Relaxed structures from a DFT study of Co(CO) adsorbed on Co/Si-terminated CoSi(100) precovered with 9.4 SiCl per nm²

They can include metastable forms and reference structures, such as a clean host or a free molecule. Learned potentials proposed many of the starting structures, and made any amorphous part.

A slab (CCl11Co49OSi59), relaxed in rev-vdW-DF2 with the first 48 atoms held:
121
Lattice="12.4992 0 0 -3.1248 9.3744 0 0 0 25" pbc="T T F"
Co 0 2.219 6
Co 6.25 2.219 6
Co 3.125 5.344 6
Co 9.374 5.344 6
Co 0 8.469 6
Co 6.25 8.469 6
Si 0.983 0 6.055
Si 7.232 0 6.055
Si 4.107 3.125 6.055
Si 10.357 3.125 6.055
Si 0.983 6.25 6.055
Si 7.232 6.25 6.055
Si 4.687 0.58 6.874
Si 10.937 0.58 6.874
Co 2.468 1.562 6.929
Co 8.718 1.562 6.929
Si 1.562 3.704 6.874
Si 7.812 3.704 6.874
Co -0.657 4.687 6.929
Co 5.593 4.687 6.929
Si -1.562 6.829 6.874
Si 4.687 6.829 6.874
Co 2.468 7.812 6.929
Co 8.718 7.812 6.929
Co 4.687 2.468 8.21
Co 10.937 2.468 8.21
Co 1.562 5.593 8.21
Co 7.812 5.593 8.21
Co -1.562 8.718 8.21
Co 4.687 8.718 8.21
Si 0.58 1.562 8.264
Si 6.829 1.562 8.264
Si 3.704 4.687 8.264
Si 9.954 4.687 8.264
Si 0.58 7.812 8.264
Si 6.829 7.812 8.264
Co 5.344 0 9.139
Co 11.594 0 9.139
Si 3.125 0.983 9.084
Si 9.374 0.983 9.084
Co 2.219 3.125 9.139
Co 8.469 3.125 9.139
Si 0 4.107 9.084
Si 6.25 4.107 9.084
Co -0.906 6.25 9.139
Co 5.344 6.25 9.139
Si 3.125 7.232 9.084
Si 9.374 7.232 9.084
Co -0.001 2.205 10.438
Co 6.249 2.212 10.419
Co 3.127 5.334 10.437
Co 9.368 5.349 10.448
Co -0.006 8.458 10.438
Co 6.258 8.46 10.432
Si 0.977 0.016 10.498
Si 4.098 3.12 10.467
Si 10.368 3.122 10.492
Si 0.987 6.248 10.484
Si 7.227 6.263 10.479
Si 4.122 9.371 10.461
Si 4.678 0.564 11.285
Si 10.959 0.57 11.296
Co 2.463 1.557 11.346
Co 8.762 1.562 11.327
Si 1.548 3.703 11.285
Si 7.819 3.713 11.29
Co -0.654 4.697 11.343
Co 5.608 4.662 11.306
Si -1.557 6.843 11.288
Si 4.683 6.809 11.303
Co 2.496 7.826 11.331
Co 8.733 7.808 11.361
Si 6.897 1.614 12.6
Co 4.694 2.391 12.633
Co 1.484 5.592 12.643
Co 4.738 8.724 12.629
Co 10.979 2.446 12.686
Si 3.682 4.624 12.717
Si 9.996 4.766 12.674
Co 7.799 5.559 12.696
Si 0.634 7.79 12.667
Co -1.528 8.665 12.687
Si 6.824 7.745 12.78
Si 0.586 1.505 12.867
Si 9.459 0.865 13.455
Si 3.082 0.999 13.548
Co 2.161 3.068 13.502
Si 0.055 4.019 13.522
Si 6.124 4.112 13.487
Co 5.233 6.209 13.457
Si 3.144 7.203 13.478
Si 9.351 7.182 13.545
Co 8.425 9.254 13.553
Co 5.454 0.065 13.665
Co 8.522 3.168 13.657
Co -0.904 6.356 13.949
Si 5.435 2.131 14.795
Si 10.534 3.221 14.817
Co 2.92 5.361 14.8
Si 4.376 9.293 14.79
Si 8.187 5.137 14.884
Si -0.751 8.449 14.871
Si 0.967 6.275 15.405
Si 7.665 2.16 15.467
Si 1.517 8.589 15.534
Si 2.293 3.404 15.613
Si 10.397 5.428 15.637
Si 8.456 9.213 15.697
Cl 6.764 5.224 16.415
C 3.58 5.517 16.397
Cl 4.944 8.095 16.363
Cl 10.933 1.781 16.621
Cl 4.178 2.488 16.597
Cl -1.884 9.195 16.626
Cl 7.87 8.104 17.346
Cl 1.248 3.081 17.363
Cl 7.907 2.314 17.527
O 3.893 5.557 17.512
Cl 0.599 6.183 17.491
Cl 2.013 9.082 17.496
Cl 10.115 5.485 17.701

A slab (CCl11Co49OSi59), relaxed in rev-vdW-DF2 with the first 48 atoms held:
121
Lattice="12.4992 0 0 -3.1248 9.3744 0 0 0 25" pbc="T T F"
Co 0 2.219 6
Co 6.25 2.219 6
Co 3.125 5.344 6
Co 9.374 5.344 6
Co 0 8.469 6
Co 6.25 8.469 6
Si 0.983 0 6.055
Si 7.232 0 6.055
Si 4.107 3.125 6.055
Si 10.357 3.125 6.055
Si 0.983 6.25 6.055
Si 7.232 6.25 6.055
Si 4.687 0.58 6.874
Si 10.937 0.58 6.874
Co 2.468 1.562 6.929
Co 8.718 1.562 6.929
Si 1.562 3.704 6.874
Si 7.812 3.704 6.874
Co -0.657 4.687 6.929
Co 5.593 4.687 6.929
Si -1.562 6.829 6.874
Si 4.687 6.829 6.874
Co 2.468 7.812 6.929
Co 8.718 7.812 6.929
Co 4.687 2.468 8.21
Co 10.937 2.468 8.21
Co 1.562 5.593 8.21
Co 7.812 5.593 8.21
Co -1.562 8.718 8.21
Co 4.687 8.718 8.21
Si 0.58 1.562 8.264
Si 6.829 1.562 8.264
Si 3.704 4.687 8.264
Si 9.954 4.687 8.264
Si 0.58 7.812 8.264
Si 6.829 7.812 8.264
Co 5.344 0 9.139
Co 11.594 0 9.139
Si 3.125 0.983 9.084
Si 9.374 0.983 9.084
Co 2.219 3.125 9.139
Co 8.469 3.125 9.139
Si 0 4.107 9.084
Si 6.25 4.107 9.084
Co -0.906 6.25 9.139
Co 5.344 6.25 9.139
Si 3.125 7.232 9.084
Si 9.374 7.232 9.084
Co -0.007 2.209 10.431
Co 6.252 2.197 10.431
Co 3.136 5.345 10.437
Co 9.395 5.341 10.416
Si 7.235 6.292 10.428
Co 0.005 8.453 10.45
Co 6.242 8.472 10.445
Si 0.981 0.007 10.484
Si 4.103 3.108 10.463
Si 10.362 3.115 10.494
Si 1 6.26 10.491
Si 4.119 9.372 10.514
Si 4.696 0.549 11.301
Si 10.945 0.579 11.303
Co 2.468 1.555 11.32
Si 1.554 3.712 11.262
Si 7.817 3.696 11.253
Co -0.641 4.704 11.345
Co 5.593 4.673 11.28
Si -1.553 6.82 11.29
Si 4.702 6.825 11.345
Co 8.743 7.827 11.332
Co 8.74 1.549 11.396
Co 2.531 7.824 11.383
Co 7.839 5.601 12.499
Co 4.693 2.371 12.646
Co 1.542 5.589 12.637
Si 6.867 1.607 12.726
Co 10.944 2.454 12.686
Si 3.719 4.598 12.689
Si 9.989 4.703 12.67
Si 0.651 7.772 12.69
Co -1.548 8.625 12.682
Si 0.562 1.513 12.811
Si 6.836 7.769 12.755
Co 4.736 8.735 12.768
Co 2.131 3.065 13.44
Si 6.185 4.019 13.359
Si 2.979 0.946 13.496
Si 0.051 4.003 13.477
Co 5.368 6.125 13.507
Si 9.322 7.17 13.536
Co 8.476 9.265 13.534
Si 9.533 0.82 13.601
Co 8.32 3.274 13.583
Si 3.223 7.142 13.562
Co 5.379 0.053 13.788
Co -0.871 6.218 13.829
Si 8.179 5.29 14.702
Si 10.431 3.05 14.837
Co 3.028 5.202 14.772
Si -0.845 8.284 14.838
Si 7.372 0.039 14.917
Si 4.842 1.962 14.969
Si 1.055 6.072 15.312
Si 8.285 2.093 15.538
Si 2.863 3.025 15.536
Si 10.375 5.319 15.542
Si 1.335 8.451 15.602
Si 11.676 0.05 15.705
Cl 6.476 6.061 15.732
C 3.618 5.381 16.399
Cl -0.469 2.02 16.519
Cl 6.035 2.824 16.553
Cl 4.373 8.313 16.672
Cl -1.99 8.726 16.677
Cl 0.528 5.392 17.254
Cl 7.478 8.664 17.297
Cl 2.45 2.578 17.52
O 3.971 5.462 17.499
Cl 8.855 2.222 17.556
Cl 9.913 5.64 17.561
Cl 1.334 9.078 17.59

A slab (Cl11Co48Si59), relaxed in rev-vdW-DF2 with the first 48 atoms held:
118
Lattice="12.4992 0 0 -3.1248 9.3744 0 0 0 25" pbc="T T F"
Co 0 2.219 6
Co 6.25 2.219 6
Co 3.125 5.344 6
Co 9.374 5.344 6
Co 0 8.469 6
Co 6.25 8.469 6
Si 0.983 0 6.055
Si 7.232 0 6.055
Si 4.107 3.125 6.055
Si 10.357 3.125 6.055
Si 0.983 6.25 6.055
Si 7.232 6.25 6.055
Si 4.687 0.58 6.874
Si 10.937 0.58 6.874
Co 2.468 1.562 6.929
Co 8.718 1.562 6.929
Si 1.562 3.704 6.874
Si 7.812 3.704 6.874
Co -0.657 4.687 6.929
Co 5.593 4.687 6.929
Si -1.562 6.829 6.874
Si 4.687 6.829 6.874
Co 2.468 7.812 6.929
Co 8.718 7.812 6.929
Co 4.687 2.468 8.21
Co 10.937 2.468 8.21
Co 1.562 5.593 8.21
Co 7.812 5.593 8.21
Co -1.562 8.718 8.21
Co 4.687 8.718 8.21
Si 0.58 1.562 8.264
Si 6.829 1.562 8.264
Si 3.704 4.687 8.264
Si 9.954 4.687 8.264
Si 0.58 7.812 8.264
Si 6.829 7.812 8.264
Co 5.344 0 9.139
Co 11.594 0 9.139
Si 3.125 0.983 9.084
Si 9.374 0.983 9.084
Co 2.219 3.125 9.139
Co 8.469 3.125 9.139
Si 0 4.107 9.084
Si 6.25 4.107 9.084
Co -0.906 6.25 9.139
Co 5.344 6.25 9.139
Si 3.125 7.232 9.084
Si 9.374 7.232 9.084
Co 0.001 2.208 10.429
Co 6.242 2.216 10.432
Co 3.134 5.336 10.423
Co -0.01 8.466 10.434
Co 6.264 8.464 10.429
Si 0.978 0.01 10.507
Si 7.244 0.009 10.466
Si 4.095 3.134 10.493
Si 10.366 3.113 10.495
Co 9.365 5.333 10.455
Si 0.986 6.253 10.457
Si 7.232 6.253 10.49
Si 4.668 0.563 11.304
Si 10.963 0.571 11.295
Co 8.754 1.563 11.342
Si 1.554 3.7 11.275
Si 7.807 3.698 11.314
Co -0.662 4.701 11.346
Co 5.616 4.68 11.32
Si -1.557 6.83 11.281
Si 4.688 6.83 11.271
Co 2.49 7.829 11.287
Co 2.459 1.551 11.359
Co 8.742 7.793 11.36
Si 6.877 1.584 12.644
Co 4.675 2.392 12.645
Co 1.521 5.616 12.57
Co 4.749 8.73 12.627
Co 11.004 2.45 12.688
Si 10 4.71 12.683
Co 7.822 5.528 12.741
Si 0.652 7.785 12.682
Co -1.524 8.615 12.685
Si 3.668 4.686 12.809
Si 6.853 7.755 12.782
Si 0.605 1.5 12.873
Co 5.229 6.277 13.407
Si 3.109 7.107 13.384
Si 9.467 0.842 13.454
Co 2.167 3.099 13.46
Si 0.08 4.031 13.498
Si 6.103 4.18 13.517
Co 8.448 9.256 13.523
Si 3.064 1.035 13.609
Si 9.372 7.159 13.564
Co 2.304 9.363 13.611
Co 8.541 3.064 13.718
Co -0.8 6.266 13.919
Si 5.401 2.312 14.827
Si 10.547 3.151 14.838
Si -0.705 8.421 14.846
Si 4.284 9.106 14.816
Si 8.275 5.06 14.93
Si 7.621 1.976 15.514
Si 2.093 3.837 15.507
Si 1.542 8.461 15.496
Si 10.511 5.381 15.616
Si 1.185 6.097 15.613
Si 8.467 9.192 15.658
Cl 4.601 7.541 16.216
Cl 4.179 3.363 16.464
Cl 6.939 5.109 16.53
Cl 10.926 1.742 16.623
Cl -1.939 9.04 16.632
Cl 1.197 3 17.204
Cl 7.644 8.095 17.198
Cl 4.954 0.066 17.326
Cl 7.91 2.134 17.572
Cl 10.38 5.522 17.681
Cl 0.952 6.254 17.731
